Relaxed crystal structures

MoO3 (R3), relaxed in r2SCAN+rVV10:
{"group": "R3", "cell": {"a": 7.266, "c": 17.95}, "sites": [["Mo", "3a", 0, 0, 0.018], ["Mo", "9b", 0.3413, 0.1283, 0.1773], ["O", "9b", 0.2446, 0.1182, 0.066], ["O", "9b", 0.7558, 0.8696, 0.9372], ["O", "9b", 0.1185, 0.8715, 0.1869], ["O", "9b", 0.8689, 0.1176, 0.8161]]}

MoO3 (C2/m), relaxed in r2SCAN+rVV10:
{"group": "C2/m", "cell": {"a": 9.434, "b": 3.709, "c": 6.623, "beta": 112.48}, "sites": [["Mo", "4i", 0.1868, 0, 0.6603], ["O", "4i", 0.0196, 0, 0.7066], ["O", "4i", 0.3276, 0, 0.9079], ["O", "4i", 0.307, 0, 0.4341]]}

MoO3 (Amm2), relaxed in r2SCAN+rVV10:
{"group": "Amm2", "cell": {"a": 3.667, "b": 5.526, "c": 5.58}, "sites": [["Mo", "2a", 0, 0, 0], ["O", "2b", 0.5, 0, 0.9203], ["O", "4d", 0, 0.2433, 0.1944]]}

MoO3 (P-62m), relaxed in r2SCAN+rVV10:
{"group": "P-62m", "cell": {"a": 7.559, "c": 3.679}, "sites": [["Mo", "3f", 0.4606, 0, 0], ["O", "3g", 0.5166, 0, 0.5], ["O", "6j", 0.4224, 0.2079, 0]]}

MoO3 (Cm), relaxed in r2SCAN+rVV10:
{"group": "Cm", "cell": {"a": 9.864, "b": 3.509, "c": 3.864, "beta": 109.76}, "sites": [["Mo", "2a", 0, 0, 0], ["O", "2a", 0.1801, 0, 0.1242], ["O", "2a", 0.9713, 0, 0.425], ["O", "2a", 0.4319, 0, 0.8665]]}

MoO3 (Pmc21), relaxed in r2SCAN+rVV10:
{"group": "Pmc2_1", "cell": {"a": 3.672, "b": 3.949, "c": 7.778}, "sites": [["Mo", "2a", 0, 0.0612, 0], ["O", "2a", 0, 0.0076, 0.2213], ["O", "2a", 0, 0.4954, 0.9781], ["O", "2b", 0.5, 0.9807, 0.9616]]}

MoO3 (P4mm), relaxed in r2SCAN+rVV10:
{"group": "P4mm", "cell": {"a": 3.73, "c": 4.032}, "sites": [["Mo", "1a", 0, 0, 0], ["O", "1a", 0, 0, 0.422], ["O", "2c", 0.5, 0, 0.9229]]}
